Relaxed point defects in LiSbO3 (R3c)

Each is one defect in a periodic cell, named by the atoms that it adds and removes. Nearby atoms may have rearranged, and its site needn't be the most stable one. Unless it was free, the lattice is the bulk crystal's, which may come from another functional.

Sb in place of one O atom (Li16O47Sb17, charge +5), loosely relaxed in r2SCAN:
80
Lattice="-5.1121 -8.8544 0 -10.2242 0 0 -5.1121 -2.9515 -9.0389" pbc="T T T"
Sb -15.343 -11.749 -9.016
Sb -17.872 -7.399 -9.021
Sb -12.831 -7.404 -9.01
O -8.386 -5.84 -8.063
O -11.249 -4.292 -8.06
O -13.794 -3.106 -8.053
O -15.997 -10.244 -7.972
O -8.698 -8.778 -7.957
O -13.804 -8.708 -7.956
O -16.256 -7.555 -7.968
O -11.109 -7.598 -8.035
O -13.483 -5.828 -7.974
O -6.012 -4.195 -8.032
O -8.542 -3.113 -7.955
Li -15.364 -5.944 -7.455
Li -10.275 -5.868 -7.488
Li -17.8 -10.304 -7.448
Li -13.023 -10.263 -7.288
Sb -5.208 -2.697 -6.902
Sb -15.362 -8.815 -6.752
Sb -12.711 -4.456 -6.768
Sb -7.818 -4.515 -6.765
Sb -10.199 -8.642 -6.674
O -11.89 -9.106 -5.789
O -11.797 -5.828 -5.761
O -6.667 -5.747 -5.795
O -9.441 -4.571 -5.753
O -14.562 -4.294 -5.832
O -12.16 -2.844 -5.799
O -9.298 -10.23 -5.654
O -14.317 -10.146 -5.688
O -14.701 -7.247 -5.711
O -9.456 -7.201 -5.721
O -6.893 -2.956 -5.747
O -16.969 -9.042 -5.641
Li -12.828 -7.379 -5.16
Li -10.236 -2.894 -5.212
Li -7.625 -7.377 -5.092
Sb -10.245 -5.879 -4.46
Sb -5.17 -5.872 -4.454
Li -5.066 -2.978 -4.493
Sb -12.747 -1.497 -4.405
Sb -7.676 -1.458 -4.401
Li -15.366 -8.83 -3.848
O -8.665 -2.929 -3.594
O -13.482 -8.753 -3.481
O -8.374 -8.768 -3.514
O -11.211 -7.297 -3.53
O -6.145 -7.24 -3.481
O -13.664 -6.038 -3.546
O -8.552 -6.022 -3.486
O -11.019 -4.379 -3.516
O -5.776 -4.346 -3.415
O -3.556 -2.815 -3.387
O -11.067 -1.673 -3.447
O -6.009 -1.684 -3.417
Li -10.214 -8.867 -2.855
Li -12.852 -4.434 -2.86
Li -7.646 -4.403 -2.876
Sb -12.748 -7.338 -2.282
Sb -7.721 -7.341 -2.261
Sb -10.22 -3.081 -2.303
Sb -5.109 -2.943 -2.083
O -9.282 -1.622 -1.368
O -6.791 -8.798 -1.25
O -14.471 -7.449 -1.257
O -9.228 -4.393 -1.255
O -11.838 -8.687 -1.185
O -9.366 -7.541 -1.233
O -12.095 -5.823 -1.238
O -4.082 -4.324 -1.203
O -6.804 -3.188 -1.194
O -4.453 -1.365 -1.188
O -6.983 -5.942 -1.103
O -11.811 -3.097 -1.147
Li -5.118 -5.817 -0.689
Li -2.634 -1.526 -0.657
Sb -15.262 -9.04 -0.587
Li -10.237 -5.921 -0.619
Li -7.496 -1.533 -0.636

Sb in place of one O atom (Li16O47Sb17, charge +7), loosely relaxed in r2SCAN:
80
Lattice="-5.1121 -8.8544 0 -10.2242 0 0 -5.1121 -2.9515 -9.0389" pbc="T T T"
Sb -15.351 -11.727 -9.022
Sb -17.869 -7.4 -9.03
Sb -12.844 -7.407 -9.007
O -14.013 -2.862 -8.154
O -8.365 -5.833 -8.078
O -11.243 -4.295 -8.073
O -6.032 -4.089 -8.081
O -16.028 -10.252 -7.964
O -8.766 -8.762 -7.969
O -13.824 -8.697 -7.951
O -11.115 -7.578 -8.046
O -16.285 -7.568 -7.942
O -13.462 -5.785 -7.938
O -8.577 -3.11 -7.935
Li -10.225 -5.883 -7.699
Li -17.855 -10.275 -7.469
Li -15.357 -6.02 -7.431
Li -13.035 -10.265 -7.29
Sb -15.379 -8.841 -6.753
Sb -7.862 -4.509 -6.757
Sb -12.532 -4.589 -6.675
Sb -5.077 -3.068 -6.747
Sb -10.207 -8.55 -6.64
O -11.9 -9.111 -5.855
O -9.478 -10.316 -5.839
O -6.598 -5.669 -5.822
O -14.391 -4.458 -5.756
O -12.197 -2.862 -5.823
O -6.827 -2.912 -5.836
O -14.315 -10.146 -5.675
O -17.03 -9.095 -5.673
O -14.75 -7.291 -5.672
O -9.365 -7.206 -5.656
O -11.71 -5.979 -5.719
O -9.463 -4.572 -5.73
Li -10.202 -2.89 -5.172
Li -12.861 -7.418 -5.136
Li -7.556 -7.383 -5.111
Sb -12.788 -10.277 -4.386
Sb -10.197 -5.896 -4.406
Sb -5.17 -5.909 -4.386
Li -5.153 -2.854 -4.419
Sb -12.716 -1.502 -4.369
Li -15.336 -8.831 -3.906
O -13.63 -6.032 -3.572
O -8.648 -2.919 -3.609
O -8.4 -8.796 -3.522
O -13.475 -8.725 -3.483
O -11.174 -7.314 -3.494
O -6.174 -7.287 -3.486
O -8.505 -5.996 -3.466
O -11.01 -4.369 -3.529
O -5.769 -4.32 -3.434
O -3.586 -2.802 -3.43
O -11.041 -1.66 -3.436
O -6.028 -1.649 -3.381
Li -12.85 -4.421 -2.862
Li -7.631 -4.374 -2.862
Li -10.207 -8.869 -2.832
Sb -12.727 -7.317 -2.281
Sb -7.736 -7.336 -2.251
Sb -10.21 -3.082 -2.299
Sb -5.122 -2.936 -2.059
O -14.505 -7.377 -1.372
O -9.276 -1.632 -1.35
O -6.844 -8.772 -1.218
O -9.389 -7.532 -1.246
O -12.084 -5.809 -1.235
O -9.228 -4.388 -1.248
O -4.072 -4.308 -1.217
O -6.814 -3.188 -1.18
O -4.463 -1.36 -1.176
O -11.883 -8.676 -1.14
O -6.981 -5.952 -1.077
O -11.806 -3.089 -1.147
Sb -15.265 -8.982 -0.706
Li -5.113 -5.78 -0.68
Li -2.638 -1.535 -0.665
Li -10.238 -5.91 -0.613
Li -7.512 -1.533 -0.612

Sb in place of one O atom (Li16O47Sb17, charge +2, atomic moments summing to 0.8 μB), loosely relaxed in r2SCAN:
80
Lattice="-5.1121 -8.8544 0 -10.2242 0 0 -5.1121 -2.9515 -9.0389" pbc="T T T"
Sb -17.853 -7.38 -9.033
Sb -20.251 -11.721 -8.87
Sb -12.583 -10.361 -8.332
O -8.615 -8.749 -8.067
O -11.076 -7.517 -8.065
O -15.922 -10.354 -7.966
O -13.777 -8.616 -8.023
O -16.166 -7.571 -8.028
O -8.34 -5.869 -7.982
O -13.417 -5.773 -8.015
O -6.135 -4.391 -8.032
O -8.659 -3.199 -7.99
O -13.351 -3.136 -8.038
O -11.057 -4.294 -7.943
Li -17.825 -10.273 -7.405
Li -15.277 -5.903 -7.426
Li -10.175 -5.939 -7.426
Sb -15.331 -8.822 -6.741
Sb -10.162 -8.824 -6.729
Sb -7.578 -4.513 -6.737
Sb -12.699 -4.418 -6.727
Li -10.151 -2.959 -6.69
O -14.374 -10.252 -5.766
O -9.108 -10.258 -5.765
O -16.986 -9.04 -5.766
O -14.604 -7.295 -5.769
O -9.486 -7.26 -5.752
O -11.714 -5.793 -5.76
O -14.42 -4.57 -5.783
O -6.955 -2.89 -5.802
O -11.874 -8.967 -5.685
O -6.634 -5.841 -5.697
O -9.275 -4.51 -5.702
O -11.904 -2.924 -5.683
Li -12.762 -7.353 -5.179
Li -7.631 -7.413 -5.219
Li -5.071 -2.912 -5.181
Li -10.17 -2.909 -4.686
Sb -12.749 -10.307 -4.555
Sb -15.264 -5.889 -4.514
Sb -10.179 -5.852 -4.499
Sb -12.712 -1.494 -4.498
O -8.354 -8.764 -3.558
O -13.556 -6.015 -3.574
O -5.937 -1.719 -3.588
O -13.401 -8.752 -3.547
O -6.012 -7.276 -3.486
O -8.493 -6.01 -3.478
O -3.481 -2.862 -3.512
O -8.644 -2.746 -3.462
O -11.094 -7.216 -3.447
O -5.769 -4.422 -3.442
O -10.819 -4.315 -3.448
O -11.081 -1.595 -3.406
Li -10.245 -8.915 -3.165
Li -7.665 -4.321 -3.019
Li -12.696 -4.39 -2.878
Li -15.199 -8.817 -2.808
Sb -7.628 -7.37 -2.391
Sb -12.736 -7.318 -2.315
Sb -5.047 -2.951 -2.301
Sb -10.179 -2.888 -2.154
O -11.763 -8.76 -1.365
O -14.38 -7.515 -1.331
O -4.059 -4.273 -1.258
O -6.725 -3.052 -1.281
O -4.359 -1.374 -1.329
O -12.027 -5.825 -1.248
O -9.137 -4.27 -1.241
O -11.859 -3.128 -1.218
O -9.527 -1.326 -1.183
O -6.834 -8.61 -1.118
O -9.146 -7.468 -1.008
O -6.974 -5.958 -1.041
Li -4.979 -5.842 -0.772
Li -7.68 -1.421 -0.682
Li -10.19 -5.806 -0.648
Li -2.478 -1.507 -0.646
Sb -10.289 -8.897 -0.155
Sb -7.589 -4.275 -0.017

Sb in place of one O atom (Li16O47Sb17, charge +4, atomic moments summing to 0.8 μB), loosely relaxed in r2SCAN:
80
Lattice="-5.1121 -8.8544 0 -10.2242 0 0 -5.1121 -2.9515 -9.0389" pbc="T T T"
Sb -15.347 -11.76 -9.015
Sb -17.876 -7.402 -9.022
Sb -12.82 -7.407 -8.997
O -16.007 -10.258 -7.965
O -8.691 -8.805 -7.974
O -13.807 -8.727 -7.966
O -16.257 -7.561 -7.968
O -11.092 -7.641 -8.042
O -8.412 -5.881 -8.035
O -11.212 -4.313 -8.045
O -8.544 -3.133 -7.971
O -13.45 -5.856 -7.939
O -6.126 -4.344 -7.875
O -13.649 -3.144 -7.91
Li -10.272 -5.904 -7.482
Li -17.799 -10.324 -7.406
Li -15.339 -5.971 -7.437
Li -13.024 -10.294 -7.281
Sb -5.181 -2.81 -7.001
Sb -15.364 -8.83 -6.758
Sb -7.791 -4.538 -6.752
Sb -10.177 -8.681 -6.66
Sb -12.68 -4.447 -6.741
O -11.887 -9.093 -5.795
O -11.765 -5.84 -5.766
O -14.55 -4.365 -5.795
O -9.285 -10.268 -5.684
O -14.318 -10.151 -5.691
O -16.975 -9.055 -5.66
O -14.715 -7.277 -5.705
O -9.459 -7.202 -5.735
O -6.722 -5.779 -5.689
O -9.421 -4.552 -5.738
O -12.104 -2.885 -5.702
O -6.904 -2.933 -5.746
Li -12.829 -7.371 -5.187
Li -10.214 -2.887 -5.164
Li -7.631 -7.402 -5.107
Sb -10.23 -5.857 -4.469
Sb -5.166 -5.87 -4.452
Li -5.077 -2.968 -4.535
Sb -7.658 -1.462 -4.424
Sb -2.529 -1.497 -4.409
Li -15.345 -8.822 -3.878
O -8.419 -8.739 -3.591
O -13.618 -6.019 -3.614
O -8.661 -2.887 -3.552
O -13.451 -8.747 -3.506
O -11.173 -7.293 -3.541
O -6.141 -7.244 -3.466
O -8.559 -5.99 -3.474
O -10.981 -4.367 -3.482
O -11.065 -1.656 -3.461
O -5.777 -4.343 -3.4
O -3.563 -2.808 -3.389
O -6.002 -1.676 -3.421
Li -10.219 -8.876 -2.858
Li -12.832 -4.412 -2.867
Li -7.654 -4.377 -2.869
Sb -12.711 -7.316 -2.318
Sb -7.766 -7.34 -2.294
Sb -10.222 -3.023 -2.269
Sb -5.114 -2.935 -2.093
O -6.897 -8.871 -1.419
O -14.448 -7.317 -1.408
O -12.071 -5.804 -1.253
O -9.377 -1.51 -1.327
O -11.85 -8.68 -1.187
O -9.401 -7.532 -1.245
O -9.221 -4.347 -1.233
O -4.079 -4.313 -1.212
O -6.803 -3.174 -1.177
O -11.835 -3.095 -1.151
O -4.449 -1.359 -1.204
O -6.998 -5.971 -1.095
Sb -15.366 -8.822 -0.687
Li -5.124 -5.769 -0.7
Li -10.23 -5.9 -0.625
Li -7.586 -1.498 -0.6
Li -2.637 -1.533 -0.609

Sb in place of one O atom (Li16O47Sb17, charge +6, atomic moments summing to 0.7 μB), loosely relaxed in r2SCAN:
80
Lattice="-5.1121 -8.8544 0 -10.2242 0 0 -5.1121 -2.9515 -9.0389" pbc="T T T"
Sb -15.344 -11.739 -9.02
Sb -17.87 -7.398 -9.027
Sb -12.837 -7.403 -9.01
O -8.385 -5.84 -8.066
O -11.253 -4.289 -8.068
O -6.006 -4.141 -8.054
O -13.837 -3.051 -8.076
O -16 -10.249 -7.966
O -8.725 -8.784 -7.964
O -13.813 -8.698 -7.953
O -16.272 -7.564 -7.956
O -11.108 -7.585 -8.041
O -13.486 -5.812 -7.962
O -8.55 -3.116 -7.949
Li -17.808 -10.294 -7.464
Li -15.372 -5.966 -7.463
Li -10.267 -5.863 -7.514
Li -13.031 -10.262 -7.299
Sb -15.368 -8.822 -6.751
Sb -7.85 -4.52 -6.756
Sb -5.146 -2.837 -6.823
Sb -10.192 -8.593 -6.666
Sb -12.664 -4.488 -6.75
O -11.879 -9.138 -5.845
O -11.773 -5.863 -5.755
O -6.648 -5.723 -5.809
O -14.521 -4.328 -5.803
O -6.868 -2.953 -5.774
O -12.175 -2.846 -5.807
O -9.357 -10.251 -5.718
O -14.31 -10.146 -5.687
O -14.717 -7.259 -5.699
O -9.425 -7.182 -5.707
O -9.461 -4.563 -5.742
O -16.988 -9.058 -5.648
Li -12.835 -7.389 -5.162
Li -10.234 -2.883 -5.208
Li -7.607 -7.374 -5.097
Sb -10.235 -5.878 -4.436
Sb -5.175 -5.895 -4.427
Li -5.076 -2.978 -4.445
Sb -12.737 -1.498 -4.393
Sb -7.676 -1.452 -4.396
Li -15.354 -8.836 -3.865
O -13.657 -6.041 -3.552
O -8.66 -2.931 -3.601
O -8.389 -8.778 -3.523
O -13.474 -8.746 -3.488
O -11.204 -7.307 -3.532
O -6.156 -7.264 -3.477
O -8.537 -6.014 -3.482
O -11.026 -4.374 -3.513
O -5.772 -4.352 -3.409
O -3.559 -2.806 -3.392
O -11.06 -1.667 -3.44
O -6.01 -1.683 -3.417
Li -10.217 -8.872 -2.851
Li -12.857 -4.433 -2.862
Li -7.643 -4.395 -2.867
Sb -12.74 -7.333 -2.283
Sb -7.729 -7.339 -2.257
Sb -10.216 -3.082 -2.301
Sb -5.114 -2.939 -2.068
O -9.273 -1.621 -1.368
O -14.477 -7.428 -1.277
O -9.229 -4.392 -1.253
O -6.804 -8.785 -1.234
O -11.847 -8.683 -1.177
O -9.376 -7.537 -1.239
O -12.091 -5.817 -1.24
O -4.075 -4.318 -1.21
O -6.81 -3.187 -1.19
O -4.457 -1.36 -1.185
O -6.987 -5.945 -1.094
O -11.798 -3.084 -1.131
Li -5.122 -5.801 -0.702
Li -2.639 -1.522 -0.659
Sb -15.257 -9.025 -0.622
Li -10.238 -5.915 -0.615
Li -7.494 -1.528 -0.641

Sb in place of one Li atom (Li15O48Sb17, charge +4), loosely relaxed in r2SCAN:
80
Lattice="-5.1121 -8.8544 0 -10.2242 0 0 -5.1121 -2.9515 -9.0389" pbc="T T T"
Sb -15.32 -11.768 -9.02
Sb -17.869 -7.412 -9.02
Sb -12.821 -7.382 -9.02
Sb -5.112 -2.952 -9.02
O -11.125 -7.514 -8.051
O -16.042 -10.263 -8.015
O -10.912 -10.288 -7.958
O -13.766 -8.762 -8.016
O -8.675 -8.753 -7.991
O -16.201 -7.544 -8.019
O -8.384 -5.882 -8.048
O -13.467 -5.823 -7.992
O -11.165 -4.319 -8.048
O -6.086 -4.307 -7.958
O -13.674 -3.12 -7.962
O -8.531 -3.14 -7.995
Li -17.889 -10.323 -7.468
Li -12.793 -10.333 -7.471
Li -15.333 -5.913 -7.466
Li -10.227 -5.905 -7.378
Sb -15.337 -8.855 -6.809
Sb -10.281 -8.787 -6.826
Sb -7.699 -4.511 -6.827
Sb -12.695 -4.413 -6.827
O -14.374 -10.25 -5.785
O -17.023 -8.988 -5.781
O -14.61 -7.322 -5.785
O -9.575 -7.331 -5.752
O -9.282 -10.271 -5.724
O -11.902 -9.063 -5.724
O -6.645 -5.778 -5.729
O -11.789 -5.749 -5.75
O -9.309 -4.62 -5.748
O -14.475 -4.534 -5.725
O -12.124 -2.864 -5.728
O -6.915 -2.901 -5.724
Li -7.722 -7.353 -5.155
Li -12.731 -7.346 -5.158
Li -10.219 -3.01 -5.153
Sb -5.112 -2.955 -4.972
Sb -17.736 -10.253 -4.481
Sb -12.925 -10.235 -4.48
Sb -15.347 -6.076 -4.482
Sb -10.225 -5.903 -4.483
O -5.726 -4.298 -3.582
O -3.643 -2.812 -3.58
O -5.967 -1.752 -3.581
O -8.352 -8.824 -3.486
O -13.523 -8.74 -3.464
O -11.25 -7.265 -3.507
O -6.12 -7.341 -3.464
O -13.688 -6.068 -3.487
O -8.532 -6.114 -3.511
O -10.891 -4.336 -3.508
O -8.634 -2.823 -3.487
O -11.031 -1.633 -3.466
Li -10.224 -8.825 -2.898
Li -12.758 -4.444 -2.898
Li -7.698 -4.443 -2.898
Li -15.338 -8.856 -2.755
Sb -12.773 -7.367 -2.215
Sb -7.682 -7.377 -2.215
Sb -10.22 -2.965 -2.215
Sb -5.113 -2.95 -2.008
O -11.758 -8.769 -1.27
O -6.976 -5.794 -1.272
O -11.939 -3.138 -1.266
O -6.677 -8.728 -1.209
O -14.445 -7.559 -1.207
O -9.352 -7.544 -1.232
O -12.084 -5.832 -1.236
O -4.112 -4.374 -1.244
O -9.236 -4.327 -1.235
O -6.846 -3.103 -1.243
O -9.552 -1.415 -1.211
O -4.379 -1.37 -1.245
Li -10.224 -5.902 -0.669
Li -5.127 -5.942 -0.652
Li -2.515 -1.467 -0.654
Li -7.696 -1.443 -0.655

Sb in place of one Li atom (Li15O48Sb17, charge +2), loosely relaxed in r2SCAN:
80
Lattice="-5.1121 -8.8544 0 -10.2242 0 0 -5.1121 -2.9515 -9.0389" pbc="T T T"
Sb -5.112 -2.952 -8.988
O -16.045 -10.271 -8.02
O -13.758 -8.762 -8.021
O -8.681 -8.72 -8.044
O -16.205 -7.537 -8.024
O -11.106 -7.525 -8.05
O -8.384 -5.862 -8.046
O -13.435 -5.834 -8.044
O -11.183 -4.33 -8.045
O -8.555 -3.162 -8.049
O -10.885 -10.302 -7.889
O -6.088 -4.28 -7.892
O -13.7 -3.136 -7.892
Li -12.798 -10.36 -7.415
Li -17.91 -10.304 -7.415
Li -15.307 -5.904 -7.413
Li -10.226 -5.905 -7.389
Sb -15.338 -8.855 -6.806
Sb -10.238 -8.757 -6.79
Sb -12.69 -4.464 -6.791
Sb -7.746 -4.489 -6.791
O -14.617 -7.373 -5.753
O -9.54 -7.269 -5.755
O -11.751 -5.812 -5.756
O -9.38 -4.623 -5.754
O -14.417 -10.215 -5.749
O -9.122 -9.978 -5.708
O -11.894 -9.058 -5.732
O -16.975 -8.967 -5.747
O -6.654 -5.771 -5.735
O -14.308 -4.82 -5.711
O -12.125 -2.873 -5.736
O -7.248 -2.904 -5.713
Sb -5.112 -2.952 -5.339
Li -12.742 -7.368 -5.148
Li -7.697 -7.349 -5.147
Li -10.234 -2.989 -5.147
Sb -12.917 -10.272 -4.484
Sb -17.773 -10.24 -4.485
Sb -15.321 -6.053 -4.483
Sb -10.224 -5.903 -4.468
O -5.716 -4.336 -3.609
O -3.613 -2.783 -3.606
O -6.008 -1.742 -3.609
O -11.229 -7.28 -3.488
O -8.53 -6.088 -3.491
O -10.917 -4.347 -3.489
O -13.511 -8.768 -3.446
O -8.326 -8.791 -3.44
O -6.103 -7.319 -3.447
O -13.672 -6.108 -3.443
O -8.676 -2.818 -3.442
O -11.06 -1.63 -3.447
Li -10.22 -8.868 -2.936
Li -12.797 -4.427 -2.935
Li -7.662 -4.418 -2.934
Li -15.338 -8.857 -2.761
Sb -12.772 -7.377 -2.207
Sb -7.675 -7.371 -2.209
Sb -10.227 -2.962 -2.208
Sb -5.113 -2.951 -2.194
O -4.095 -4.32 -1.285
O -6.805 -3.143 -1.282
O -4.434 -1.383 -1.286
O -11.793 -8.774 -1.243
O -6.674 -8.719 -1.177
O -14.44 -7.565 -1.176
O -9.357 -7.534 -1.227
O -12.072 -5.835 -1.229
O -6.955 -5.819 -1.248
O -9.242 -4.336 -1.23
O -11.925 -3.108 -1.241
O -9.559 -1.416 -1.18
Li -5.084 -5.898 -0.654
Li -7.68 -1.502 -0.657
Li -2.574 -1.452 -0.655
Li -10.224 -5.902 -0.645
Sb -10.226 -8.836 -0.004
Sb -12.763 -4.436 -0.003
Sb -7.684 -4.437 -0.005

Sb in place of one Li atom (Li15O48Sb17, charge +3, atomic moments summing to 0.9 μB), loosely relaxed in r2SCAN:
80
Lattice="-5.1121 -8.8544 0 -10.2242 0 0 -5.1121 -2.9515 -9.0389" pbc="T T T"
Sb -15.328 -11.781 -9.03
Sb -17.876 -7.399 -9.029
Sb -12.806 -7.383 -9.03
Sb -5.112 -2.951 -8.997
O -11.112 -7.522 -8.05
O -16.046 -10.266 -8.022
O -13.762 -8.765 -8.024
O -8.674 -8.734 -8.013
O -16.201 -7.539 -8.025
O -8.385 -5.87 -8.047
O -13.452 -5.834 -8.013
O -11.175 -4.326 -8.046
O -8.546 -3.147 -8.018
O -10.898 -10.293 -7.923
O -6.09 -4.294 -7.926
O -13.682 -3.131 -7.931
Li -17.901 -10.316 -7.452
Li -12.793 -10.345 -7.451
Li -15.321 -5.908 -7.447
Li -10.227 -5.906 -7.376
Sb -15.337 -8.854 -6.809
Sb -10.259 -8.774 -6.805
Sb -7.724 -4.499 -6.809
Sb -12.693 -4.439 -6.808
O -14.402 -10.235 -5.767
O -16.997 -8.971 -5.765
O -14.609 -7.353 -5.77
O -9.557 -7.298 -5.753
O -11.768 -5.782 -5.754
O -9.347 -4.623 -5.751
O -9.188 -10.094 -5.708
O -11.902 -9.06 -5.73
O -6.65 -5.776 -5.732
O -14.373 -4.703 -5.708
O -12.124 -2.868 -5.732
O -7.115 -2.908 -5.708
Li -12.73 -7.357 -5.147
Li -7.711 -7.344 -5.148
Li -10.233 -3.005 -5.147
Sb -5.113 -2.95 -5.149
Sb -12.924 -10.255 -4.486
Sb -17.755 -10.242 -4.486
Sb -15.331 -6.069 -4.487
Sb -10.225 -5.904 -4.474
O -5.712 -4.308 -3.612
O -3.641 -2.795 -3.61
O -5.984 -1.758 -3.61
O -13.518 -8.76 -3.451
O -8.336 -8.802 -3.462
O -11.24 -7.273 -3.498
O -6.107 -7.327 -3.452
O -13.677 -6.094 -3.465
O -8.531 -6.1 -3.5
O -10.904 -4.341 -3.5
O -8.661 -2.819 -3.463
O -11.051 -1.628 -3.452
Li -10.219 -8.839 -2.904
Li -12.772 -4.443 -2.903
Li -7.687 -4.431 -2.904
Li -15.338 -8.856 -2.746
Sb -12.773 -7.375 -2.211
Sb -7.676 -7.375 -2.212
Sb -10.224 -2.961 -2.211
Sb -5.113 -2.949 -2.107
O -11.768 -8.773 -1.263
O -6.966 -5.8 -1.267
O -4.108 -4.348 -1.266
O -11.936 -3.127 -1.259
O -6.823 -3.118 -1.262
O -4.403 -1.38 -1.265
O -6.674 -8.72 -1.189
O -14.44 -7.564 -1.188
O -9.356 -7.542 -1.234
O -12.081 -5.83 -1.237
O -9.236 -4.331 -1.236
O -9.559 -1.417 -1.191
Li -10.225 -5.902 -0.665
Li -5.109 -5.923 -0.656
Li -7.691 -1.465 -0.655
Li -2.537 -1.46 -0.656

One interstitial Li atom (Li39O114Sb38, charge +1), relaxed in r2SCAN:
191
Lattice="0 0 -13.5583 7.6682 10.3302 4.5194 12.7803 -1.4757 -4.5194" pbc="T T T"
Sb 12.78 -1.469 -18.059
Sb 12.784 1.482 -15.792
O 8.663 0.117 -14.786
O 13.776 0.121 -14.786
O 11.105 1.31 -14.789
O 16.32 4.536 -14.79
O 13.447 3.022 -14.744
Li 10.225 2.953 -14.178
Li 15.337 2.952 -14.178
Sb 5.108 0.012 -13.537
Sb 10.227 -0.001 -13.542
Sb 12.78 4.427 -13.449
O 1.672 -0.172 -12.524
O 6.783 -0.181 -12.525
O 11.901 -0.182 -12.529
O 9.536 1.536 -12.528
O 14.662 1.54 -12.521
O 4.422 1.551 -12.528
O 6.672 3.066 -12.524
O 11.785 3.055 -12.491
O 9.34 4.242 -12.523
O 14.467 4.252 -12.491
O 12.091 5.976 -12.491
O 17.213 5.971 -12.528
O 14.341 7.501 -12.521
O 17.014 8.676 -12.529
Li 2.551 1.482 -11.931
Li 7.661 1.473 -11.933
Li 12.788 1.462 -11.931
Li 10.209 5.904 -11.931
Li 15.345 5.917 -11.931
Sb 10.204 2.94 -11.271
Sb 15.357 2.941 -11.27
Sb 5.111 2.953 -11.277
Sb 12.78 7.403 -11.27
Sb 17.901 7.382 -11.281
O 3.242 0.063 -10.264
O 8.347 0.061 -10.266
O 13.471 0.054 -10.272
O 6.099 1.587 -10.265
O 11.209 1.577 -10.27
O 3.435 2.775 -10.266
O 8.538 2.771 -10.258
O 13.668 2.76 -10.273
O 5.792 4.494 -10.268
O 10.892 4.494 -10.274
O 16.035 4.493 -10.27
O 8.647 6.017 -10.271
O 13.782 6.031 -10.273
O 5.984 7.204 -10.273
O 11.097 7.214 -10.27
O 16.224 7.213 -10.27
O 13.466 8.932 -10.259
O 18.582 8.926 -10.273
Li 12.78 4.429 -9.832
Li 0.004 0.002 -9.675
Li 5.114 -0.005 -9.675
Li 10.218 -0.011 -9.673
Li 7.66 4.426 -9.674
Li 10.218 8.866 -9.673
Li 15.339 8.863 -9.673
Sb 2.56 1.474 -9.017
Sb 7.661 1.467 -9.018
Sb 12.778 1.454 -9.038
Sb 5.112 5.907 -9.023
Sb 10.206 5.916 -9.038
Sb 15.357 5.913 -9.037
O 1.563 0.112 -8.009
O 6.672 0.103 -8.009
O 11.786 0.112 -8.005
O 4.235 1.294 -8.005
O 9.338 1.288 -8.006
O 14.439 1.307 -7.996
O 6.989 3.013 -8.006
O 12.064 2.998 -8.044
O 4.126 4.541 -8.009
O 14.378 4.521 -8.045
O 9.25 4.55 -7.996
O 6.792 5.727 -8.014
O 17.016 5.724 -8.006
O 11.902 5.762 -8.046
O 9.54 7.447 -8.004
O 14.653 7.424 -7.995
O 6.68 8.976 -8.006
O 11.783 8.978 -8.005
O 16.9 8.965 -8.013
Li 5.118 2.947 -7.414
Li 10.206 2.938 -7.418
Li 15.358 2.942 -7.419
Li 7.667 7.383 -7.414
Li 12.778 7.401 -7.418
Li 17.896 7.378 -7.414
Sb 12.781 4.428 -6.91
Sb 5.113 -0.002 -6.758
Sb 10.222 -0.004 -6.76
Sb 7.666 4.431 -6.769
Sb 10.223 8.858 -6.759
Sb 15.342 8.855 -6.768
O 8.676 3.073 -5.761
O 13.66 8.659 -5.76
O 3.438 -0.181 -5.747
O 8.549 -0.175 -5.745
O 13.663 -0.177 -5.749
O 5.801 1.537 -5.746
O 10.915 1.545 -5.747
O 3.557 3.058 -5.74
O 13.722 3.14 -5.703
O 5.999 4.248 -5.747
O 11.194 4.254 -5.703
O 16.208 4.254 -5.747
O 13.424 5.889 -5.705
O 8.351 5.966 -5.75
O 6.111 7.496 -5.748
O 11.217 7.483 -5.746
O 16.328 7.494 -5.75
O 8.554 8.675 -5.742
O 18.773 8.671 -5.748
Li 2.562 1.47 -5.154
Li 7.672 1.48 -5.156
Li 12.79 1.468 -5.18
Li 5.126 5.904 -5.154
Li 10.211 5.897 -5.179
Li 15.338 5.919 -5.175
Sb 10.215 2.939 -4.504
Sb 5.124 2.95 -4.499
Sb 15.35 2.952 -4.504
Sb 7.674 7.376 -4.5
Sb 12.775 7.391 -4.504
Sb 17.888 7.376 -4.501
Li 12.768 4.416 -4.422
O 1.87 0.067 -3.494
O 6.986 0.069 -3.485
O 12.097 0.092 -3.498
O 4.12 1.596 -3.486
O 9.241 1.586 -3.484
O 14.337 1.603 -3.494
O 6.8 2.775 -3.49
O 11.916 2.851 -3.465
O 4.44 4.492 -3.487
O 9.555 4.492 -3.495
O 14.578 4.469 -3.463
O 6.684 6.017 -3.485
O 11.849 5.962 -3.463
O 16.878 6.003 -3.498
O 9.369 7.186 -3.498
O 14.45 7.187 -3.496
O 6.99 8.912 -3.486
O 12.091 8.911 -3.484
O 17.206 8.912 -3.485
Li 5.112 0.008 -2.894
Li 10.227 -0.003 -2.891
Li 7.675 4.429 -2.893
Li 15.334 8.848 -2.893
Li 10.22 8.853 -2.892
Li 12.785 4.438 -2.426
Sb 2.554 1.472 -2.249
Sb 7.669 1.477 -2.237
Sb 5.117 5.904 -2.241
Sb 10.227 5.896 -2.234
Sb 15.331 5.905 -2.233
Sb 7.667 10.323 -2.243
O 3.547 0.121 -1.227
O 5.992 1.305 -1.225
O 3.224 3.027 -1.242
O 8.353 3.019 -1.229
O 6.102 4.541 -1.225
O 11.23 4.555 -1.185
O 8.552 5.72 -1.228
O 13.667 5.709 -1.184
O 5.792 7.441 -1.224
O 10.917 7.438 -1.232
O 16.013 7.444 -1.228
O 8.663 8.96 -1.234
O 13.774 8.966 -1.228
O 18.884 8.973 -1.224
Li 5.107 2.954 -0.636
Li 7.668 7.376 -0.636
Li 12.782 7.378 -0.618
Li 17.89 7.382 -0.635
Sb 7.665 4.426 0.021
Sb 10.222 8.853 0.016
Sb 15.336 8.86 0.021
O 4.23 4.258 1.035
O 6.984 5.97 1.029
O 9.228 7.495 1.03
O 6.779 8.676 1.032
O 11.898 8.682 1.03
Li 5.113 5.907 1.628
Li 7.666 10.328 1.624
Sb 7.662 7.385 2.276
O 8.347 8.924 3.29
